Relaxed surfaces of Hf2NiGa3 (R-3m)

Miller indices refer to the conventional cell with roughly a = 5.2 Å, c = 12.5 Å. A slab's termination, or an adsorbate's site, needn't be the most stable one. Unless it was free, the lattice is the bulk crystal's, which may come from another functional.

A (10-11) slab (18 Ga, 12 Hf and 6 Ni atoms), relaxed in r2SCAN with the first 12 atoms held:
36
Lattice="5.1664 0 0 0 8.689 0 0 0 26.0398" pbc="T T F"
Ni 2.583 1.273 11.702
Ga 1.292 3.445 11.702
Ga 3.875 3.445 11.702
Ni 0 5.617 11.702
Ga 1.292 7.789 11.702
Ga 3.875 7.789 11.702
Hf 0 1.216 13.27
Hf 2.583 5.561 13.27
Ga 2.583 2.677 13.803
Ga 0 7.021 13.803
Hf 0 4.138 14.337
Hf 2.583 8.482 14.337
Ga 1.287 0.555 7.442
Ga 3.879 0.555 7.442
Ga 1.296 4.9 7.442
Ga 3.871 4.9 7.442
Ni 0 2.668 7.838
Ni 2.583 7.012 7.838
Hf 2.583 2.733 8.895
Hf 0 7.077 8.895
Ga 0 4.295 9.632
Ga 2.583 8.639 9.632
Hf 0 1.347 10.11
Hf 2.583 5.692 10.11
Ga 1.265 1.902 15.921
Ga 3.901 1.902 15.921
Ni 2.583 4.091 15.929
Ga 1.318 6.246 15.921
Ga 3.849 6.246 15.921
Ni 0 8.435 15.929
Hf 0 4.086 17.409
Hf 2.583 8.431 17.409
Ga 0 1.195 18.327
Hf 2.583 2.681 18.337
Ga 2.583 5.539 18.327
Hf 0 7.025 18.337

A (02-21) slab (36 Ga, 24 Hf and 12 Ni atoms, net moment 5.1 μB), relaxed in r2SCAN:
72
Lattice="8.689 0 0 -3.0719 9.8656 0 0 0 28.204" pbc="T T F"
Ni 0.054 0.016 8.158
Ga 2.299 0.733 8.315
Ga 6.47 0.684 8.442
Ga 0.577 5.581 8.405
Ga 4.186 8.031 8.421
Hf 2.9 3.693 8.48
Hf 1.35 8.462 8.486
Ga 5.777 3.2 8.604
Ga 5.055 5.577 8.597
Hf 0.001 2.674 8.909
Hf -1.559 7.662 8.9
Ni 4.366 1.344 9.643
Ni 2.824 6.3 9.671
Hf -1.484 4.945 10.503
Hf 0.05 0.018 10.577
Ga 2.198 2.014 10.753
Ga 6.492 2 10.783
Ga 1.392 4.523 10.781
Ga 0.637 6.93 10.778
Ga 4.945 6.974 10.778
Ga -0.128 9.456 10.753
Hf 4.284 4.034 11.123
Hf 2.749 8.977 11.113
Ni -0.007 2.677 11.795
Ni -1.562 7.657 11.795
Hf 4.383 1.373 12.739
Hf 2.858 6.294 12.738
Ga 7.295 0.929 13.026
Ga 2.129 3.37 12.996
Ga 6.545 3.386 12.994
Ga 5.771 5.855 12.988
Ga 0.6 8.302 12.979
Ga 4.991 8.312 13.021
Hf 1.505 0.47 13.296
Hf -0.039 5.397 13.268
Ni 4.345 4.058 14.102
Ni 2.809 8.991 14.102
Hf 0.039 2.719 14.936
Hf -1.505 7.646 14.908
Ga 2.918 2.261 15.216
Ga 2.144 4.731 15.21
Ga 6.56 4.746 15.208
Ga 1.394 7.188 15.178
Ga 0.626 9.67 15.183
Ga 5.017 9.68 15.225
Hf 5.831 1.822 15.466
Hf 4.306 6.744 15.465
Ni 1.562 0.459 16.409
Ni 0.007 5.44 16.409
Hf 4.405 4.082 17.081
Hf 2.868 9.005 17.091
Ga 3.744 1.143 17.426
Ga 8.052 1.187 17.426
Ga 7.297 3.593 17.423
Ga 2.197 6.116 17.421
Ga 6.491 6.103 17.451
Ga 5.745 8.526 17.451
Hf -0.05 8.098 17.627
Hf 1.484 3.171 17.701
Ni 5.865 1.816 18.533
Ni 4.323 6.772 18.561
Hf 1.559 0.454 19.304
Hf -0.001 5.442 19.295
Ga 3.634 2.54 19.606
Ga 2.912 4.917 19.6
Hf 5.789 4.424 19.724
Hf 4.267 9.52 19.718
Ga 4.503 0.086 19.783
Ga -0.577 2.536 19.799
Ga 2.219 7.432 19.762
Ga -2.299 7.384 19.889
Ni -0.054 8.1 20.046

A (11-20) slab (24 Ga, 16 Hf and 8 Ni atoms, net moment 3.1 μB), relaxed in r2SCAN:
48
Lattice="8.689 0 0 -3.0719 8.4046 0 0 0 25.3328" pbc="T T F"
Ga 2.048 0.175 7.616
Ga 3.57 8.23 7.616
Ga 5.818 2.097 8.694
Ga -0.201 6.308 8.694
Hf -0.033 1.563 8.85
Hf 5.65 6.842 8.85
Ni 4.345 0 8.929
Hf 2.935 2.513 8.868
Hf 2.682 5.892 8.868
Ni -1.536 4.202 9.225
Ga 0.763 4.147 9.782
Ga 4.854 4.258 9.782
Ga 6.53 0.069 10.167
Ga -0.913 8.336 10.167
Ni 0 0 11.436
Hf 4.296 1.564 11.377
Ga 1.404 2.11 11.369
Hf 7.228 2.638 11.377
Ni 2.809 4.202 11.361
Hf -1.611 5.767 11.377
Ga 4.213 6.295 11.369
Hf 1.321 6.841 11.377
Ga 0.631 4.245 12.569
Ga 4.986 4.16 12.569
Ga 2.167 0.042 12.764
Ga 3.451 8.362 12.764
Ni -1.536 4.202 13.896
Ni 4.345 0 13.971
Hf -0.075 1.564 13.956
Ga 5.749 2.093 13.964
Hf 2.857 2.638 13.955
Hf 2.76 5.766 13.955
Ga -0.132 6.312 13.964
Hf 5.692 6.84 13.956
Ga 0.623 4.134 15.166
Ga 4.994 4.271 15.166
Ga 6.39 0.056 15.551
Ga -0.773 8.349 15.551
Ni 0 0 16.108
Ni 2.809 4.202 16.403
Hf 4.218 1.69 16.465
Hf 7.186 2.639 16.483
Hf -1.569 5.765 16.483
Hf 1.399 6.715 16.465
Ga 1.335 2.105 16.638
Ga 4.282 6.299 16.638
Ga 5.105 4.027 17.716
Ga 0.512 4.377 17.716

A (11-23) slab (30 Ga, 20 Hf and 10 Ni atoms, net moment 2.1 μB), relaxed in r2SCAN:
60
Lattice="8.9484 0 0 2.9828 9.6588 0 0 0 25.913" pbc="T T F"
Ga 2.899 6.011 7.681
Ga 5.153 5.13 8.347
Ga 3.554 0.399 8.425
Hf 5.905 2.274 8.447
Ga 9.69 5.069 8.422
Hf 7.433 7.129 8.429
Ga 8.348 0.319 8.534
Ni 10.383 7.486 8.813
Ni 8.84 2.618 8.923
Hf 2.961 3.154 8.895
Hf 4.474 7.964 8.88
Ga 7.419 4.488 9.602
Ga 8.923 9.323 9.55
Hf 1.484 0.954 10.482
Hf 3.005 5.767 10.6
Ga 5.19 3.839 10.746
Ni 5.975 6.221 10.694
Ga 6.727 8.676 10.744
Ni 4.545 1.378 10.758
Ga 9.704 3.872 10.787
Ga 11.162 8.67 10.798
Hf 7.425 1.795 11.036
Hf 8.93 6.636 10.968
Ga 4.485 7.931 11.846
Ga 2.984 3.08 11.866
Hf 7.448 4.423 12.677
Hf 8.942 9.247 12.725
Ga 0.742 2.405 12.941
Ga 6.713 7.237 12.939
Ni 0 0 12.956
Ga 5.218 2.422 12.974
Ni 1.491 4.829 12.956
Ga 2.24 7.254 12.972
Hf 2.989 0.412 13.188
Hf 4.483 5.236 13.236
Ga 8.947 6.579 14.047
Ga 7.446 1.728 14.067
Hf 3.001 3.023 14.945
Hf 4.506 7.864 14.877
Ga 0.77 0.989 15.115
Ga 2.227 5.787 15.126
Ga 5.205 0.983 15.169
Ni 5.956 3.438 15.219
Ga 6.741 5.82 15.167
Ni 7.387 8.281 15.155
Hf 8.926 3.891 15.313
Hf 10.447 8.705 15.431
Ga 4.513 5.171 16.311
Ga 3.008 0.336 16.363
Hf 7.458 1.694 17.033
Hf 8.971 6.505 17.018
Ni 3.092 7.041 16.99
Ni 1.548 2.172 17.1
Ga 3.583 9.34 17.379
Hf 4.498 2.529 17.484
Ga 2.241 4.59 17.491
Hf 6.026 7.385 17.466
Ga 8.377 9.26 17.488
Ga 6.779 4.529 17.566
Ga 9.032 3.648 18.232

A (12-32) slab (42 Ga, 28 Hf and 14 Ni atoms, net moment 1.9 μB), relaxed in r2SCAN:
84
Lattice="8.689 0 0 3.0719 13.3193 0 0 0 26.4102" pbc="T T F"
Ga 9.348 12.389 7.535
Ga 5.359 12.637 7.586
Hf 4.478 1.031 8.113
Hf 10.481 7.782 8.161
Ga 7.39 1.174 8.324
Ga 4.612 7.696 8.26
Ni 7.404 11.392 8.604
Hf 1.533 1.696 8.815
Hf 7.387 8.457 8.768
Ga 5.158 10.301 8.816
Ga 3.779 3.694 8.926
Ni 1.58 4.501 8.904
Ga 9.609 10.306 8.867
Ga 8.019 3.625 9.045
Hf 3.113 12.218 9.477
Hf 5.926 5.588 9.563
Ga 8.679 6.097 9.581
Ni 5.899 2.664 9.908
Ni 3.087 9.3 9.901
Ga 5.914 12.631 10.072
Hf 3.024 6.282 10.342
Hf 8.907 12.991 10.443
Ga 5.241 8.363 10.687
Ga 3.73 1.686 10.79
Ga 8.047 1.666 10.784
Ga 9.567 8.317 10.777
Hf 7.458 10.322 11.124
Hf 1.582 3.617 11.227
Ni 7.408 7.258 11.516
Ga 10.346 10.637 11.485
Ni 1.545 0.734 11.637
Ga 4.489 3.962 11.571
Hf 7.377 4.32 12.003
Hf 4.545 10.976 12.011
Ga 5.24 6.309 12.336
Ga 9.56 6.273 12.34
Ga 6.79 13.008 12.447
Ga 11.143 12.962 12.384
Hf 3.116 8.283 12.741
Hf 5.943 1.647 12.842
Ga 6.032 8.631 13.142
Ni 3.072 5.303 13.205
Ni 8.952 11.963 13.205
Ga 8.801 1.976 13.268
Hf 8.89 8.959 13.568
Hf 3.028 2.324 13.669
Ga 11.115 10.918 13.963
Ga 6.761 10.964 14.027
Ga 5.273 4.334 14.07
Ga 9.592 4.298 14.074
Hf 7.456 6.287 14.407
Hf 4.67 12.95 14.399
Ga 1.655 6.645 14.839
Ni 4.599 9.873 14.773
Ni 7.424 3.349 14.894
Ga 7.559 13.289 14.926
Hf 4.562 6.989 15.183
Hf 7.375 0.285 15.286
Ga 5.266 2.29 15.633
Ga 2.414 8.921 15.62
Ga 6.786 8.94 15.626
Ga 0.903 2.244 15.723
Hf 8.998 10.935 15.967
Hf 3.12 4.325 16.068
Ga 3.301 11.295 16.339
Ni 3.056 1.307 16.51
Ni 8.934 7.943 16.502
Ga 6.154 4.51 16.829
Hf 8.907 5.019 16.847
Hf 6.103 11.708 16.933
Ga 6.813 6.982 17.365
Ga 5.224 0.301 17.543
Ni 4.564 6.106 17.506
Ga 2.365 6.913 17.484
Ga 0.986 0.306 17.594
Hf 7.446 2.15 17.642
Hf 4.61 8.911 17.595
Ni 10.5 12.534 17.806
Ga 1.532 2.911 18.15
Ga 7.443 9.432 18.086
Hf 4.351 2.825 18.249
Hf 10.355 9.575 18.297
Ga 3.856 11.289 18.824
Ga 8.557 11.537 18.875

A (21-31) slab (42 Ga, 28 Hf and 14 Ni atoms, net moment 5.4 μB), relaxed in r2SCAN:
84
Lattice="10.1089 0 0 -2.1878 11.1398 0 0 0 26.7263" pbc="T T F"
Ga 1.532 6.229 7.614
Hf 1.345 1.344 8.041
Hf 6.359 1.378 8.045
Ga 0.088 4.11 8.203
Ga 5.188 4.077 8.244
Ga -1.045 9.549 8.252
Ga 4.041 9.566 8.256
Ni 2.651 4.106 8.562
Ni 7.697 3.96 8.696
Ga 8.963 1.993 9.049
Hf -1.045 6.75 8.992
Hf 3.966 6.726 8.968
Ga 3.873 2.077 9.083
Hf 1.527 8.509 9.318
Hf 6.581 8.614 9.412
Ga 6.473 5.738 9.745
Ni 5.092 0.043 10.037
Ni 0.048 0.033 10.066
Ga 1.352 5.553 10.059
Ga 0.394 11.055 10.059
Ga 5.427 11.085 10.086
Hf 1.399 2.614 10.624
Hf 6.437 2.573 10.661
Ga -0.968 9.077 10.835
Ga 4.047 9.096 10.836
Hf 3.933 4.439 11.061
Hf 8.943 4.408 11.06
Ga 3.855 1.464 11.668
Ga 8.915 1.46 11.699
Ni 0.182 7.001 11.698
Ni 5.262 7.022 11.667
Ga 7.774 7.033 11.663
Ga 2.722 7.054 11.667
Hf 1.572 9.64 12.309
Hf 6.645 9.647 12.327
Ga 1.449 4.985 12.545
Ga 6.468 4.978 12.458
Hf 1.27 0.284 12.76
Hf 6.325 0.293 12.777
Ga 0.121 2.915 13.362
Ni 2.64 2.915 13.363
Ga 5.16 2.914 13.365
Ni 7.695 2.915 13.363
Ga -0.981 8.474 13.366
Ga 4.074 8.495 13.36
Hf -1.044 5.536 13.949
Hf 4.011 5.545 13.966
Ga 3.831 0.844 14.181
Ga 8.922 0.851 14.268
Hf 1.521 7.329 14.417
Hf 6.557 7.322 14.4
Ga 6.475 4.37 15.028
Ni 2.911 9.968 15.028
Ga 1.426 4.365 15.059
Ga 0.371 9.915 15.059
Ga 5.428 9.936 15.063
Ni 7.94 9.947 15.059
Hf 1.347 1.39 15.665
Hf 6.447 1.421 15.666
Ga -0.954 7.873 15.89
Ga 4.061 7.892 15.891
Hf 3.882 3.215 16.102
Hf 8.953 3.256 16.066
Ga 7.775 5.884 16.64
Ga 3.929 0.276 16.668
Ni 0.189 5.786 16.689
Ni 5.233 5.796 16.66
Ga 2.699 5.914 16.668
Ga 8.917 0.091 16.981
Hf 6.621 8.355 17.315
Hf 1.566 8.46 17.408
Ga 1.408 3.752 17.643
Ga 6.427 3.836 17.678
Hf 4.138 10.219 17.735
Hf -0.873 10.243 17.758
Ni 7.693 1.869 18.031
Ni 2.63 1.723 18.164
Ga 5.192 1.719 18.523
Ga 0.092 1.753 18.482
Ga -0.948 7.403 18.47
Ga 4.138 7.42 18.474
Hf 3.936 4.485 18.685
Hf 9.031 4.451 18.681
Ga 1.561 10.74 19.113
